Relaxed structures from a DFT study of these cases:
- an O vacancy with added S near the interface of amorphous HfO2 on amorphous InGa3Zn2O8
- an O vacancy near the interface of amorphous HfO2 on amorphous InGa3Zn2O8

They can include metastable forms and reference structures, such as a clean host or a free molecule. Learned potentials proposed many of the starting structures, and made any amorphous part.

A periodic cell (Ga30Hf40In10O159SZn20, charge +4), relaxed in r2SCAN:
260
Lattice="11 0 0 0 11 0 0 0 25.96" pbc="T T T"
Ga 0.924 4.901 0.204
O 0.642 1.391 0.498
Ga 1.88 9.361 0.585
O 4.588 5.733 0.742
O 4.453 10.95 0.655
O 0.678 7.988 0.779
O 3.528 8.459 0.927
Zn 4.871 1.864 0.966
O 10.308 5.848 0.965
In 9.722 2.442 1.074
O 7.743 9.94 1.354
O 1.878 5.578 1.697
O 7.298 5.87 1.696
Zn 7.329 0.83 1.773
Zn 7.187 7.956 1.794
In 9.828 9.849 1.902
Zn 5.79 4.582 2.02
O 1.037 10.341 1.965
O 3.235 1.967 2.113
Ga 4.608 9.772 2.116
Ga 1.447 1.313 2.206
O 6.26 2.629 2.164
Ga 0.504 6.822 2.309
Zn 2.737 3.843 2.374
In 3.501 6.814 2.439
O 9.189 7.827 2.386
O 9.396 0.878 2.504
O 0.84 3.134 2.57
O 8.927 3.663 2.584
Ga 8.971 5.529 2.575
O 5.357 8.082 2.83
O 5.842 0.059 3.046
O 1.695 7.884 3.247
O 4.225 4.797 3.302
O 3.4 10.178 3.458
O 10.635 5.775 3.595
Zn 4.118 1.033 3.683
Zn 7.545 2.859 3.671
Ga 1.561 9.715 3.749
O 1.213 0.75 4.088
Ga 0.378 4.144 4.057
O 10.302 9.695 4.159
O 8.191 6.055 4.305
In 10.104 0.861 4.539
In 9.091 7.947 4.53
Ga 6.756 10.63 4.562
O 3.66 6.943 4.694
Ga 5.526 7.824 4.694
O 7.132 8.863 4.806
O 8.007 1.021 4.94
O 10.373 2.977 5.103
O 1.881 4.653 5.069
Ga 3.702 5.072 5.082
O 3.688 2.067 5.193
O 6.69 3.549 5.227
Ga 7.327 5.197 5.642
O 1.714 9.423 5.635
O 5.867 6.314 5.728
Ga 2.782 8.002 5.926
In 1.968 1.269 6.031
O 5.861 0.227 6.068
Zn 5.074 2.869 6.185
O 4.567 8.678 6.319
O 9.765 7.888 6.518
Zn 10.988 9.399 6.527
O 10.875 0.435 6.614
Ga 7.451 1.206 6.748
Ga 10.486 3.275 6.911
O 3.952 4.476 6.903
Zn 1.726 5.054 7.032
Ga 4.716 10.315 7.186
O 1.244 2.762 7.348
O 10.804 5.025 7.336
O 8.121 5.229 7.344
O 2.087 7.043 7.319
Zn 5.527 7.197 7.382
O 3.084 0.159 7.499
O 6.264 2.325 7.646
Ga 9.605 6.395 7.565
O 8.339 10.748 7.602
O 9.078 2.297 7.662
Ga 9.919 0.541 8.278
O 7.013 7.684 8.494
Ga 7.47 9.434 8.566
O 0.293 9.868 8.647
In 7.675 3.624 8.721
O 5.787 10.296 8.718
Ga 4.183 4.584 8.837
O 4.444 6.565 8.832
Ga 2.106 10.409 8.899
Ga 2.671 7.212 9.088
Zn 5.451 1.363 9.223
Zn 1.725 2.475 9.169
O 9.922 7.002 9.312
O 3.357 9.09 9.278
O 3.739 2.822 9.433
O 2.405 5.279 9.476
O 5.966 4.584 9.642
Ga 10.654 8.668 9.966
O 8.743 9.407 9.989
O 1.911 0.745 10.148
O 9.8 0.905 10.121
O 7.093 2.018 10.096
In 6.116 6.646 10.208
O 0.346 3.3 10.299
O 1.332 7.719 10.308
O 8.575 4.339 10.583
Ga 9.284 6.035 10.744
Ga 4.49 9.735 10.668
Ga 1.266 4.773 10.817
O 4.849 0.493 10.884
Ga 8.187 0.901 11.046
Zn 0.376 0.442 11.313
O 5.913 8.657 11.264
In 3.558 1.985 11.425
O 7.924 7.055 11.416
Zn 6.618 3.48 11.472
Ga 7.763 8.91 11.473
O 10.799 5.565 11.712
O 4.662 6.365 11.715
O 0.17 9.479 11.758
In 9.884 3.241 11.952
Ga 1.769 8.351 12.032
O 3.351 9.304 12.124
O 2.268 3.949 12.253
O 7.76 10.56 12.303
O 4.885 3.355 12.41
O 8.054 2.127 12.512
Ga 3.861 4.933 12.466
O 10.972 1.621 12.758
O 2.04 6.677 12.871
Zn 5.4 7.652 12.986
O 2.635 1.169 13.062
O 10.03 7.661 13.503
S 6.982 4.938 13.568
Hf 0.244 6.026 13.732
Zn 10.325 9.56 13.714
Zn 3.025 10.387 13.709
O 8.522 4.647 13.776
Hf 1.418 2.506 13.888
O 10.9 3.986 13.868
O 6.909 6.49 13.891
Hf 7.441 0.82 14.131
O 4.193 5.404 14.248
O 1.915 8.684 14.312
Zn 8.67 7.069 14.723
Hf 3.117 7.112 14.775
O 4.891 8.122 14.775
O 8.844 10.575 14.781
O 5.701 1.894 14.86
O 0.336 10.568 15.034
Hf 4.932 3.719 15.12
O 8.649 2.09 15.206
O 6.181 10.491 15.22
O 3.015 3.061 15.295
O 1.633 5.75 15.252
O 10.136 5.933 15.534
O 3.103 10.751 15.579
O 0.624 2.041 15.705
Hf 9.427 3.957 15.655
Hf 10.008 0.755 16.025
Hf 4.777 0.57 16.303
O 7.914 7.779 16.274
Hf 1.467 9.481 16.263
Hf 6.178 8.799 16.384
O 7.979 4.672 16.698
O 2.628 7.679 16.685
O 10.931 8.064 16.8
O 5.311 4.066 16.987
O 10.994 4.09 17.011
Hf 0.705 6.192 17.021
Hf 1.938 2.994 17.115
O 5.396 7.246 17.513
O 10.162 10.4 17.541
O 4.84 9.84 17.562
O 6.112 1.241 17.687
O 3.56 1.83 17.761
O 9.618 1.944 17.833
Hf 9.128 8.523 17.841
Hf 6.772 5.768 17.861
O 7.435 9.685 17.949
O 2.19 4.817 17.992
O 2.198 10.083 17.999
Hf 3.634 8.189 18.485
O 1.099 1.88 18.611
O 8.23 6.849 18.739
Hf 5.354 2.864 18.807
O 10.852 5.743 18.887
Hf 10.397 3.616 18.983
O 1.694 7.604 19.097
Hf 10.186 0.532 19.239
Hf 6.606 0.075 19.343
Hf 2.758 0.525 19.359
O 6.084 4.785 19.392
O 3.867 6.485 19.646
O 10.125 8.389 19.598
O 7.021 2.164 19.849
O 8.825 4.45 19.85
Hf 1.861 5.697 19.935
O 4.731 0.989 19.959
O 3.515 9.518 20.08
O 8.524 10.846 20.147
O 0.836 10.812 20.189
O 4.226 3.45 20.41
O 0.836 3.933 20.416
Hf 9.504 6.403 20.408
O 9.976 2.14 20.529
Hf 0.9 8.797 20.616
O 6.287 9.796 20.974
O 2.45 1.601 21.166
Hf 4.773 5.33 21.173
Hf 7.804 3.328 21.332
O 0.429 6.767 21.311
O 8.224 7.642 21.392
Hf 0.664 2.279 21.655
O 2.73 5.62 21.749
O 6.668 4.899 21.925
Hf 4.479 9.079 21.888
Hf 8.217 9.609 21.861
Hf 4.313 2.047 22.028
O 5.382 7.19 22
O 10.372 9.482 21.986
O 2.365 8.454 22.1
O 9.132 5.365 22.238
O 6.333 2.191 22.483
O 4.317 10.995 22.533
O 4.302 3.993 22.895
Hf 7.282 6.635 22.913
O 8.799 2.764 23.013
Hf 1.726 6.783 23.098
O 0.604 3.477 23.218
O 0.511 0.943 23.307
O 7.301 8.674 23.505
O 8.76 10.745 23.525
Hf 10.749 10.162 23.82
Hf 9.716 4.389 23.927
O 0.433 8.225 23.997
O 4.334 8.93 24.033
O 3.253 1.749 24.058
Hf 7.188 2.169 24.406
O 3.201 6.351 24.406
O 0.395 5.8 24.508
O 5.892 5.943 24.473
O 6.15 0.298 24.642
O 8.671 6.398 24.556
Hf 4.008 10.879 24.574
Hf 1.359 2.183 24.765
Hf 4.219 4.469 24.8
O 1.98 10.367 25.021
O 8.132 3.866 25.147
Hf 7.563 9.954 25.178
O 5.508 2.998 25.396
Hf 10.271 7.364 25.408
Hf 4.725 7.456 25.368
O 9.666 9.383 25.544
O 10.757 3.516 25.578
O 2.421 3.831 25.589
Zn 7.323 5.482 25.793
O 8.248 1.217 25.915
O 6.418 8.33 25.944

A periodic cell (Ga30Hf40In10O159SZn20, charge +3, net moment 1 μB), relaxed in r2SCAN:
260
Lattice="11 0 0 0 11 0 0 0 25.96" pbc="T T T"
Ga 0.897 4.802 0.263
O 0.66 1.31 0.368
Ga 1.872 9.319 0.561
O 4.578 5.703 0.739
O 4.341 10.985 0.676
O 0.636 7.981 0.801
O 3.531 8.445 0.916
Zn 4.814 1.883 1.013
O 10.31 5.794 0.989
In 9.735 2.445 1.078
O 7.705 9.957 1.336
Zn 7.302 0.849 1.728
O 1.891 5.506 1.718
O 7.236 5.866 1.716
Zn 7.138 7.965 1.792
In 9.818 9.841 1.816
O 1.079 10.352 1.918
Ga 1.442 1.311 2.1
Zn 5.77 4.583 2.115
Ga 4.556 9.781 2.114
O 3.201 2.038 2.189
O 6.254 2.629 2.169
O 0.636 3.069 2.343
Ga 0.56 6.778 2.296
O 9.11 7.798 2.301
O 9.36 0.872 2.45
Ga 8.943 5.596 2.544
In 3.515 6.79 2.46
O 8.928 3.715 2.571
Zn 2.706 3.853 2.719
O 5.292 8.088 2.863
O 5.806 0.074 3.024
O 1.754 7.866 3.185
O 4.296 4.951 3.406
O 3.381 10.172 3.485
O 10.63 5.815 3.587
Zn 4.085 1.021 3.708
Zn 7.585 2.87 3.65
Ga 1.533 9.683 3.709
Ga 0.231 4.089 3.863
O 1.203 0.798 4.016
O 10.354 9.675 3.973
O 8.2 6.093 4.286
In 10.116 0.847 4.456
In 9.109 7.985 4.455
Ga 6.796 10.693 4.507
O 1.958 4.278 4.585
Ga 5.517 7.911 4.709
O 7.155 8.927 4.715
O 8.057 1.05 4.915
O 3.527 6.975 4.911
O 10.299 3.011 5.022
O 6.668 3.588 5.148
Ga 3.497 5.126 5.167
O 3.742 1.939 5.313
Ga 7.263 5.238 5.57
O 1.679 9.434 5.592
O 5.927 6.473 5.743
O 5.969 0.308 6.043
In 1.913 1.25 5.967
Ga 2.838 8.156 6.111
Zn 5.094 2.961 6.154
O 9.763 7.979 6.43
O 4.65 8.791 6.363
O 10.83 0.351 6.486
Zn 0.05 9.373 6.649
Ga 7.53 1.27 6.749
Ga 10.475 3.514 6.774
O 4.082 4.573 6.852
Ga 4.775 10.486 7.116
O 10.621 5.271 7.239
O 1.008 2.61 7.309
O 7.975 5.282 7.305
O 3.069 0.095 7.43
Zn 5.718 7.329 7.406
O 9.098 2.414 7.499
O 6.346 2.429 7.618
Ga 9.173 6.686 7.575
O 2.136 7.634 7.744
O 8.329 10.908 7.832
Ga 10.018 0.784 8.106
Zn 1.028 6.068 8.137
O 7.417 7.781 8.271
O 0.445 9.909 8.649
In 7.712 3.661 8.739
Ga 4.277 4.758 8.741
O 5.71 10.571 8.731
Ga 7.418 9.555 8.831
Zn 1.964 2.659 8.871
O 4.618 6.768 8.902
Ga 2.241 10.393 8.915
Zn 5.42 1.606 9.113
O 3.86 2.957 9.194
O 10.237 7.105 9.159
O 2.442 5.61 9.515
Ga 2.936 7.533 9.482
O 6.023 4.667 9.63
O 3.502 9.327 9.782
O 10.137 1.181 9.943
O 2.038 0.843 9.989
O 9.236 4.268 10.004
Ga 10.755 8.806 9.985
O 7.401 1.884 10.119
O 8.915 9.612 10.134
In 6.35 6.71 10.198
Ga 9.631 5.971 10.542
O 6.435 8.954 10.542
O 1.319 3.293 10.592
O 1.373 7.912 10.62
Ga 8.572 0.577 10.758
Ga 4.946 10.118 10.77
O 4.953 1.066 10.986
O 8.222 6.941 11.127
Ga 1.866 5.037 11.234
Zn 0.735 0.358 11.306
In 3.167 2.144 11.312
In 10.415 3.098 11.367
Zn 6.254 2.574 11.528
O 10.994 5.391 11.622
Ga 7.955 8.797 11.704
O 3.42 4.155 11.794
O 10.985 9.604 11.845
O 5.087 6.805 11.897
O 7.959 10.696 12.274
Ga 4.682 5.188 12.547
Ga 1.065 8.095 12.513
O 10.538 1.27 12.569
O 4.792 9.854 12.597
O 2.32 0.898 12.813
O 7.794 2.078 12.829
O 2.1 6.364 12.802
O 5.953 3.898 12.855
S 8.477 3.461 13.176
Zn 5.613 8.195 13.231
O 0.757 3.596 13.297
Zn 9.95 10.437 13.334
O 10.562 7.415 13.437
O 7.538 8.236 13.394
Zn 3.3 10.343 13.67
Hf 0.305 5.511 13.781
O 2.1 8.691 14.001
Hf 7.043 0.504 14.196
Hf 1.024 1.798 14.159
O 4.235 5.285 14.394
O 5.306 1.788 14.514
Zn 8.797 7.265 14.492
Hf 3.131 7.018 14.73
O 9.578 5.346 14.797
O 8.654 10.421 14.817
Hf 5.438 3.783 15.001
O 4.885 7.95 14.999
O 0.318 10.91 15.029
O 10.401 2.301 15.307
O 1.542 5.786 15.333
O 5.856 10.493 15.445
O 7.887 1.823 15.495
O 2.38 2.295 15.538
O 3.06 10.601 15.597
Hf 8.97 3.715 15.835
O 7.002 4.665 15.772
Hf 9.574 0.67 16.114
Hf 4.433 0.975 16.216
O 7.885 7.548 16.268
Hf 1.379 9.549 16.276
Hf 6.151 8.759 16.535
O 2.618 7.702 16.637
O 10.88 7.878 16.64
O 4.629 3.227 16.715
O 0.184 4.109 16.978
Hf 1.978 3.057 17.339
Hf 0.938 6.219 17.253
O 5.415 7.095 17.543
O 10.334 10.294 17.467
O 5.873 1.066 17.64
O 8.69 4.434 17.618
Hf 7.034 5.739 17.648
O 9.356 1.793 17.84
Hf 9.192 8.414 17.776
O 7.603 9.721 17.767
O 3.354 1.623 18.015
O 2.096 10.023 17.991
O 2.377 4.908 18.116
O 5.008 9.568 18.078
O 0.827 1.904 18.528
Hf 3.699 7.997 18.507
Hf 5.258 2.722 18.775
O 6.096 4.547 18.838
O 8.269 6.862 18.775
Hf 10.198 3.6 18.851
O 10.825 5.71 18.918
O 1.684 7.446 19.018
Hf 10.123 0.438 19.215
Hf 6.467 10.887 19.264
Hf 2.734 0.347 19.485
O 10.2 8.384 19.537
O 6.947 2.004 19.776
O 3.88 6.447 19.829
O 4.681 0.87 20.062
Hf 1.812 5.599 20.071
O 3.275 9.374 20.145
O 8.445 10.718 20.085
O 8.897 4.443 20.172
O 0.78 10.8 20.225
O 0.786 3.866 20.33
O 9.864 2.055 20.47
O 4.327 3.443 20.46
Hf 9.5 6.402 20.47
Hf 0.95 8.753 20.595
O 6.204 9.708 20.979
O 2.404 1.632 21.124
Hf 7.704 3.163 21.255
O 0.445 6.752 21.312
O 8.141 7.645 21.334
Hf 4.709 5.292 21.356
Hf 0.567 2.239 21.564
O 6.685 4.874 21.792
Hf 8.178 9.581 21.832
O 2.655 5.512 21.878
Hf 4.416 9.002 21.927
Hf 4.268 1.982 22.04
O 10.357 9.422 21.956
O 5.347 7.146 22.099
O 2.318 8.393 22.189
O 9.161 5.611 22.419
O 6.276 2.112 22.491
O 4.232 10.93 22.531
Hf 7.3 6.625 22.94
O 8.729 2.787 22.963
O 4.301 3.946 22.964
O 0.497 3.45 23.131
O 0.491 0.897 23.233
Hf 1.657 6.742 23.184
O 7.309 8.639 23.51
O 8.745 10.719 23.499
Hf 10.728 10.121 23.788
Hf 9.674 4.368 23.917
O 3.211 1.696 24.03
O 0.335 8.163 24.004
O 4.341 8.903 24.042
Hf 7.143 2.158 24.41
O 3.163 6.344 24.449
O 5.866 5.903 24.461
O 0.348 5.756 24.564
Hf 3.958 10.845 24.582
O 6.108 0.267 24.658
Hf 1.306 2.175 24.672
O 8.57 6.431 24.693
Hf 4.185 4.447 24.873
O 1.96 10.248 24.952
O 8.076 3.856 25.123
Hf 7.545 9.943 25.166
O 5.465 2.957 25.417
Hf 4.72 7.426 25.368
O 10.714 3.47 25.533
O 2.367 3.795 25.52
Hf 10.213 7.322 25.454
O 9.651 9.388 25.551
Zn 7.252 5.436 25.83
O 8.234 1.216 25.879
O 6.386 8.335 25.95

A periodic cell (Ga30Hf40In10O159SZn20, charge +1, net moment 1 μB), relaxed in r2SCAN:
260
Lattice="11 0 0 0 11 0 0 0 25.96" pbc="T T T"
O 6.281 8.409 0.004
Ga 0.89 4.826 0.197
O 0.663 1.33 0.384
Ga 1.814 9.367 0.56
O 4.284 10.994 0.662
O 4.522 5.734 0.75
O 10.297 5.825 0.933
O 0.49 8.103 0.861
O 3.444 8.46 0.913
Zn 4.793 1.883 1.01
In 9.764 2.456 1.105
O 7.728 9.964 1.294
Zn 7.314 0.852 1.71
O 1.843 5.523 1.674
O 7.182 5.865 1.706
Zn 7.084 7.98 1.775
In 9.811 9.805 1.812
O 1.069 10.386 1.949
Ga 1.423 1.308 2.137
O 6.239 2.634 2.145
Zn 5.712 4.582 2.086
Ga 4.504 9.784 2.098
O 3.174 2.041 2.187
Ga 0.516 6.783 2.272
O 9.02 7.775 2.339
O 0.604 3.058 2.364
O 9.35 0.865 2.459
Ga 8.887 5.634 2.545
In 3.471 6.779 2.473
O 8.912 3.743 2.562
Zn 2.646 3.852 2.715
O 5.233 8.093 2.858
O 5.779 0.069 2.962
O 1.715 7.87 3.161
O 4.242 4.923 3.395
O 3.358 10.176 3.498
Zn 7.56 2.881 3.635
O 10.584 5.819 3.556
Zn 4.063 1.02 3.719
Ga 1.509 9.681 3.733
Ga 0.149 4.086 3.868
O 10.297 9.659 3.971
O 1.161 0.789 4.06
O 8.163 6.073 4.302
In 10.065 0.809 4.494
In 9.043 7.979 4.487
Ga 6.734 10.678 4.467
O 1.88 4.295 4.562
Ga 5.431 7.919 4.719
O 7.085 8.916 4.704
O 7.991 1.022 4.913
O 3.454 6.935 4.881
O 10.228 2.984 5.017
O 6.604 3.578 5.114
O 3.661 2.037 5.24
Ga 3.44 5.087 5.166
Ga 7.18 5.226 5.553
O 1.594 9.366 5.593
O 5.856 6.467 5.725
O 5.824 0.292 5.949
In 1.87 1.339 5.99
Ga 2.737 8.075 6.112
Zn 5.033 2.951 6.156
O 4.545 8.746 6.348
O 10.777 0.374 6.55
O 9.707 7.954 6.453
Ga 7.392 1.192 6.738
Zn 10.986 9.368 6.68
Ga 10.386 3.456 6.783
O 4.03 4.566 6.851
Ga 4.697 10.448 7.104
O 1.005 2.72 7.298
O 10.458 5.205 7.268
O 7.864 5.259 7.291
O 2.99 0.106 7.375
Zn 5.615 7.273 7.422
O 9.013 2.382 7.532
O 6.232 2.367 7.585
Ga 9.036 6.695 7.612
O 1.98 7.494 7.685
O 8.241 10.823 7.74
Ga 9.848 0.701 8.166
Zn 0.876 5.946 8.191
O 7.353 7.733 8.205
O 5.709 10.499 8.628
In 7.607 3.661 8.666
O 0.337 9.869 8.671
Ga 4.159 4.729 8.765
Ga 7.361 9.5 8.82
O 4.48 6.725 8.894
Ga 2.137 10.421 8.862
Zn 1.76 2.705 8.988
Zn 5.374 1.616 9.227
O 3.719 2.954 9.222
O 10.137 6.975 9.192
Ga 2.776 7.471 9.422
O 2.303 5.539 9.547
O 3.386 9.254 9.545
O 5.939 4.686 9.594
O 1.887 0.849 9.959
O 9.843 1.098 9.995
Ga 10.634 8.723 9.999
O 7.094 2.134 10.095
O 8.845 9.444 10.102
In 6.219 6.683 10.229
O 8.809 4.227 10.389
O 6.28 8.858 10.468
Ga 9.466 5.942 10.643
O 1.287 7.869 10.609
O 1.04 3.275 10.676
Ga 4.759 9.964 10.678
O 4.719 0.781 10.832
Ga 8.235 1.001 10.977
Zn 0.417 0.381 11.052
O 8.083 6.977 11.132
In 3.189 2.067 11.292
Ga 1.722 4.961 11.296
Zn 7.188 3.542 11.611
Ga 7.82 8.915 11.629
O 10.874 5.44 11.694
In 10.248 3.097 11.81
O 3.28 4.08 11.837
O 10.957 9.579 11.825
O 5.051 6.589 11.967
O 7.47 10.787 12.118
O 4.332 9.421 12.385
O 8.37 2.162 12.475
Ga 1.061 8.089 12.511
Ga 4.616 4.979 12.629
O 10.85 1.202 12.671
O 2.005 6.349 12.837
O 2.582 1.073 13.004
O 5.907 3.728 12.989
Zn 5.541 8.12 13.142
O 7.431 8.402 13.326
O 0.681 3.673 13.382
Zn 10.223 10.444 13.404
S 8.556 5.051 13.485
O 10.56 7.518 13.545
Zn 3.259 10.34 13.604
Hf 0.185 5.599 13.889
Hf 7.165 0.79 14.025
O 2.024 8.662 14.081
Hf 1.181 1.876 14.214
Zn 8.686 7.319 14.28
O 4.285 5.198 14.492
O 8.732 10.675 14.595
Hf 3.137 6.944 14.706
O 5.362 1.814 14.848
O 4.915 7.885 14.966
Hf 5.628 3.812 15.114
O 0.397 10.965 15.106
O 6.116 10.456 15.245
O 10.483 2.357 15.326
O 1.652 5.682 15.317
O 7.983 2.068 15.389
O 3.091 10.609 15.527
O 2.401 2.607 15.609
O 7.269 4.865 15.648
O 10.168 5.6 15.714
Hf 9.14 3.84 15.952
Hf 9.614 0.758 16.067
O 8.026 7.74 16.093
Hf 1.42 9.479 16.199
Hf 4.684 0.54 16.322
Hf 6.232 8.687 16.36
O 2.66 7.685 16.582
O 10.977 7.958 16.712
O 5.361 3.909 17.109
Hf 0.724 6.085 17.085
O 0.115 3.869 17.199
Hf 1.979 3.015 17.443
O 10.209 10.277 17.418
O 5.514 7.152 17.587
O 4.878 9.743 17.619
O 6.111 1.144 17.668
Hf 9.164 8.376 17.729
O 8.481 4.197 17.773
Hf 6.845 5.553 17.823
O 3.599 1.733 17.895
O 9.476 1.755 17.874
O 7.52 9.608 17.865
O 2.174 9.958 17.936
O 2.309 4.934 18.024
Hf 3.664 8.072 18.403
O 1.079 1.542 18.534
O 8.255 6.761 18.686
Hf 5.367 2.744 18.838
O 10.784 5.688 18.924
Hf 10.105 3.549 18.973
O 1.691 7.501 19.044
Hf 10.252 0.345 19.171
Hf 6.605 10.942 19.268
Hf 2.783 0.363 19.36
O 6.176 4.685 19.466
O 10.148 8.372 19.546
O 3.878 6.434 19.684
O 7.033 2.046 19.845
O 4.753 0.882 19.993
Hf 1.828 5.617 19.954
O 3.458 9.396 20.053
O 8.515 10.75 20.091
O 0.895 3.773 20.206
O 0.873 10.695 20.239
O 8.947 4.458 20.345
O 10.002 1.979 20.433
O 4.244 3.394 20.432
Hf 9.481 6.447 20.469
Hf 0.942 8.702 20.567
O 6.242 9.727 20.914
O 2.458 1.519 21.103
Hf 4.767 5.301 21.191
Hf 7.608 3.264 21.332
O 0.422 6.71 21.303
O 8.096 7.651 21.331
Hf 0.659 2.204 21.523
O 2.699 5.551 21.767
Hf 8.185 9.599 21.808
Hf 4.463 9.018 21.869
Hf 4.267 1.98 22.026
O 6.655 4.901 22.018
O 5.331 7.152 22.021
O 10.333 9.386 21.963
O 2.349 8.389 22.1
O 6.262 2.123 22.529
O 9.148 5.713 22.536
O 4.311 10.935 22.53
O 8.746 2.762 22.918
O 4.276 3.946 22.912
Hf 7.258 6.68 22.985
O 0.542 3.437 23.082
Hf 1.682 6.74 23.102
O 0.488 0.902 23.22
O 7.165 8.733 23.446
O 8.733 10.726 23.481
Hf 9.733 4.306 23.825
Hf 10.73 10.122 23.768
O 3.211 1.686 24.005
O 0.421 8.187 24.002
O 4.276 8.892 24.02
Hf 7.132 2.207 24.435
O 3.131 6.331 24.422
O 0.331 5.76 24.498
O 5.813 5.955 24.487
Hf 3.963 10.831 24.564
O 6.113 0.303 24.711
Hf 1.317 2.149 24.674
Hf 4.177 4.468 24.799
O 8.437 6.741 24.785
O 8.069 3.974 24.997
O 1.932 10.301 24.952
Hf 7.532 9.932 25.129
O 5.458 2.996 25.418
Hf 10.223 7.333 25.395
Hf 4.646 7.443 25.387
O 10.708 3.471 25.506
O 2.359 3.801 25.475
O 9.648 9.42 25.497
Zn 7.263 5.502 25.811
O 8.25 1.322 25.893
